Relaxed structures: Fm-3m LaTe(100) on Pm-3m HfRu(100)

5 cells of LaTe(100) on 10 of HfRu(100), with [031] along [013]; the film is strained by −0.4% and −0.4% in the plane and +0.4% along its normal. The learned potential PET-MAD placed the film on the substrate, for up to three pairs of terminations. DFT then relaxed up to 6 Å on each side of the interface, with the rest of the substrate held and the rest of the film rigid, and the same atoms of each slab alone.

The interface (40 Hf, 20 La, 40 Ru and 20 Te atoms), relaxed in r2SCAN+rVV10:
120
Lattice="3.2194 9.6583 0 -9.6583 3.2194 0 0 0 38.4" pbc="T T F"
Hf -9.655 3.223 7.497
Hf -6.436 3.223 7.497
Hf -3.217 3.223 7.497
Hf 0.003 3.223 7.497
Hf -6.436 6.442 7.497
Hf -3.217 6.442 7.497
Hf 0.003 6.442 7.497
Hf -6.436 9.662 7.497
Hf -3.217 9.662 7.497
Hf 0.003 9.662 7.497
Ru -1.609 1.608 9.036
Ru -8.048 4.827 9.036
Ru -4.829 4.827 9.036
Ru -1.609 4.827 9.036
Ru 1.61 4.827 9.036
Ru -4.829 8.047 9.036
Ru -1.609 8.047 9.036
Ru 1.61 8.047 9.036
Ru -4.829 11.266 9.036
Ru -1.609 11.266 9.036
Hf -9.656 3.219 10.724
Hf -6.436 3.219 10.724
Hf -3.217 3.219 10.724
Hf 0.003 3.219 10.724
Hf -6.436 6.439 10.724
Hf -3.217 6.439 10.724
Hf 0.003 6.439 10.724
Hf -6.436 9.658 10.724
Hf -3.217 9.658 10.724
Hf 0.003 9.658 10.724
Ru -4.829 1.61 12.326
Ru -1.61 1.61 12.326
Ru -8.049 4.829 12.326
Ru -4.829 4.829 12.326
Ru -1.61 4.829 12.326
Ru 1.61 4.829 12.326
Ru -4.829 8.049 12.326
Ru -1.61 8.049 12.326
Ru 1.61 8.049 12.326
Ru -4.829 11.268 12.326
Hf -0.002 0.006 13.935
Hf -6.434 3.221 13.935
Hf -6.44 6.439 13.948
Hf -6.445 9.657 13.935
Hf -3.219 9.653 13.935
Hf -0.001 9.659 13.948
Hf -3.214 3.223 13.965
Hf -0.004 3.225 13.966
Hf -3.217 6.433 13.966
Hf -0.006 6.436 13.966
Ru -4.818 1.607 15.508
Ru -1.612 1.625 15.524
Ru -8.047 4.842 15.508
Ru -4.815 4.83 15.523
Ru 1.593 4.829 15.524
Ru -4.834 8.036 15.508
Ru -1.61 8.034 15.524
Ru 1.596 8.052 15.508
Ru -4.831 11.268 15.492
Ru -1.611 4.83 15.553
Hf 0.012 0.058 17.133
Hf -6.384 3.207 17.132
Hf -3.235 9.602 17.132
Hf -6.498 9.672 17.133
Hf -6.441 6.439 17.197
Hf -0.002 9.659 17.197
Hf -3.197 3.2 17.25
Hf 0.018 3.244 17.25
Hf -3.241 6.415 17.25
Hf -0.026 6.459 17.251
Ru -4.83 11.269 18.48
Ru -1.542 1.552 18.636
Ru -7.904 4.73 18.59
Ru -4.89 4.76 18.637
Ru -7.992 8.119 18.636
Ru -4.977 8.148 18.589
Ru -1.682 8.108 18.636
Ru 1.707 8.196 18.59
Ru -1.711 11.122 18.589
Ru -1.613 4.83 18.694
La -3.552 2.477 20.728
La 0.737 2.896 20.729
La -3.972 6.767 20.728
La 0.319 7.185 20.729
La -4.838 11.268 20.818
Te -6.234 4.34 20.946
Te -6.659 8.54 20.949
Te -2.107 9.447 20.947
Te 2.093 9.873 20.948
Te -1.617 4.831 21.334
Te -3.563 2.266 24.203
Te 0.943 2.888 24.203
La -6.129 4.209 24.177
Te -4.187 6.773 24.203
Te 0.322 7.397 24.204
La -6.774 8.669 24.179
La -2.242 9.336 24.178
La 2.218 9.982 24.178
Te -4.841 11.269 24.177
La -1.621 4.832 24.343
Te -0.973 0.329 27.392
Te -6.124 4.192 27.392
Te -1.617 4.836 27.392
Te -6.768 8.7 27.392
Te -2.26 9.343 27.392
La -3.548 2.259 27.551
La 0.959 2.903 27.551
La -4.192 6.766 27.551
La 0.315 7.41 27.551
La -4.836 11.273 27.551
La -0.965 0.329 30.471
La -6.116 4.192 30.471
La -1.609 4.836 30.471
La -6.76 8.7 30.471
La -2.253 9.344 30.471
Te -3.541 2.26 30.89
Te 0.967 2.904 30.89
Te -4.184 6.767 30.89
Te 0.323 7.411 30.89
Te -4.828 11.274 30.89

The strained slab of Fm-3m LaTe(100) alone (20 La and 20 Te atoms), relaxed in r2SCAN+rVV10:
40
Lattice="3.2194 9.6583 0 -9.6583 3.2194 0 0 0 24" pbc="T T F"
Te -0.968 0.34 6.91
Te -6.119 4.203 6.91
Te -1.612 4.847 6.91
Te -6.763 8.711 6.91
Te -2.256 9.355 6.91
La -3.544 2.272 7.361
La 0.963 2.916 7.361
La -4.188 6.779 7.361
La 0.32 7.423 7.361
La -4.832 11.286 7.361
La -0.97 0.341 10.237
La -6.121 4.204 10.237
La -1.614 4.848 10.237
La -6.765 8.712 10.237
La -2.258 9.355 10.237
Te -3.546 2.272 10.488
Te 0.961 2.916 10.488
Te -4.19 6.78 10.488
Te 0.318 7.424 10.488
Te -4.834 11.287 10.488
Te -0.97 0.344 13.544
Te -6.121 4.207 13.544
Te -1.613 4.851 13.544
Te -6.765 8.714 13.544
Te -2.257 9.358 13.544
La -3.545 2.274 13.703
La 0.962 2.918 13.703
La -4.189 6.781 13.703
La 0.319 7.425 13.703
La -4.833 11.288 13.703
La -0.962 0.344 16.623
La -6.113 4.207 16.623
La -1.606 4.851 16.623
La -6.757 8.714 16.623
La -2.25 9.358 16.623
Te -3.537 2.275 17.042
Te 0.97 2.918 17.042
Te -4.181 6.782 17.042
Te 0.326 7.426 17.042
Te -4.825 11.289 17.042

The interface (40 Hf, 20 La, 40 Ru and 20 Te atoms), relaxed in r2SCAN+rVV10:
120
Lattice="3.2194 9.6583 0 -9.6583 3.2194 0 0 0 38.4" pbc="T T F"
Ru -1.61 1.605 7.327
Ru -8.049 4.825 7.327
Ru -4.83 4.825 7.327
Ru -1.61 4.825 7.327
Ru -8.049 8.044 7.327
Ru -4.829 8.044 7.327
Ru -1.61 8.044 7.327
Ru 1.609 8.044 7.327
Ru -4.83 11.264 7.327
Ru -1.61 11.264 7.327
Hf -6.438 3.216 8.629
Hf -3.219 3.216 8.629
Hf 0.001 3.216 8.629
Hf -6.438 6.435 8.629
Hf -3.219 6.435 8.629
Hf 0.001 6.435 8.629
Hf -6.438 9.654 8.629
Hf -3.218 9.654 8.629
Hf 0.001 9.654 8.629
Hf -6.438 12.874 8.629
Ru -1.609 1.608 10.345
Ru -8.048 4.827 10.345
Ru -4.828 4.827 10.345
Ru -1.609 4.827 10.345
Ru -8.048 8.046 10.345
Ru -4.828 8.046 10.345
Ru -1.609 8.046 10.345
Ru 1.611 8.046 10.345
Ru -4.828 11.266 10.345
Ru -1.609 11.266 10.345
Hf 0 0 11.883
Hf -6.439 3.219 11.883
Hf -3.219 3.219 11.883
Hf 0 3.219 11.883
Hf -6.439 6.439 11.883
Hf -3.219 6.439 11.883
Hf 0 6.439 11.883
Hf -6.439 9.658 11.883
Hf -3.219 9.658 11.883
Hf 0 9.658 11.883
Ru -4.829 1.61 13.539
Ru -1.615 1.617 13.528
Ru -8.041 4.835 13.528
Ru 1.61 4.829 13.539
Ru 1.602 8.043 13.527
Ru -4.823 11.261 13.527
Ru -4.824 4.835 13.553
Ru -1.615 4.835 13.552
Ru -4.823 8.043 13.553
Ru -1.615 8.043 13.552
Hf 0 0 15.057
Hf -6.43 3.223 15.104
Hf -3.224 3.229 15.117
Hf -0.002 3.229 15.104
Hf -6.429 6.444 15.117
Hf -0.009 6.434 15.117
Hf -3.215 9.649 15.117
Hf -6.436 9.65 15.104
Hf -0.009 9.656 15.104
Hf -3.219 6.439 15.153
Ru -1.611 1.624 16.721
Ru -8.035 4.832 16.721
Ru 1.596 8.047 16.721
Ru -4.827 11.255 16.721
Ru -4.829 1.61 16.787
Ru -4.839 4.82 16.829
Ru -1.599 4.82 16.829
Ru 1.61 4.83 16.787
Ru -4.839 8.06 16.829
Ru -1.599 8.06 16.829
Hf 0.001 0.001 18.189
Hf -3.256 3.182 18.319
Hf 0.038 6.404 18.319
Hf -6.477 6.477 18.32
Hf -3.182 9.698 18.32
Hf -6.579 3.13 18.365
Hf 0.091 3.079 18.366
Hf -3.219 6.44 18.397
Hf 0.142 9.75 18.366
Hf -6.53 9.8 18.365
Te -2.705 1.874 20.952
Te -7.789 5.93 20.953
Te 1.351 6.957 20.951
Te -3.731 11.013 20.952
La 0.001 0.004 21.064
La -5.145 4.059 21.301
La -0.833 4.516 21.302
Te -3.218 6.444 21.265
La -5.604 8.37 21.302
La -1.291 8.829 21.303
La -2.574 1.957 24.232
La -7.708 5.806 24.233
La 1.274 7.09 24.231
La -3.859 10.939 24.232
Te 0.003 0.009 24.341
La -3.215 6.448 24.372
Te -5.16 3.85 24.48
Te -0.618 4.505 24.48
Te -5.815 8.391 24.48
Te -1.273 9.047 24.481
Te -2.572 1.943 27.538
Te -7.723 5.806 27.538
Te -3.216 6.45 27.538
Te 1.291 7.094 27.538
Te -3.86 10.957 27.538
La 0.004 0.009 27.697
La -5.147 3.873 27.697
La -0.64 4.516 27.697
La -5.791 8.38 27.697
La -1.284 9.024 27.697
La -2.564 1.943 30.617
La -7.715 5.806 30.617
La -3.208 6.45 30.617
La 1.299 7.094 30.617
La -3.852 10.957 30.617
Te -9.647 3.23 31.036
Te -5.14 3.873 31.036
Te -0.633 4.517 31.036
Te -5.784 8.381 31.036
Te -1.277 9.024 31.036
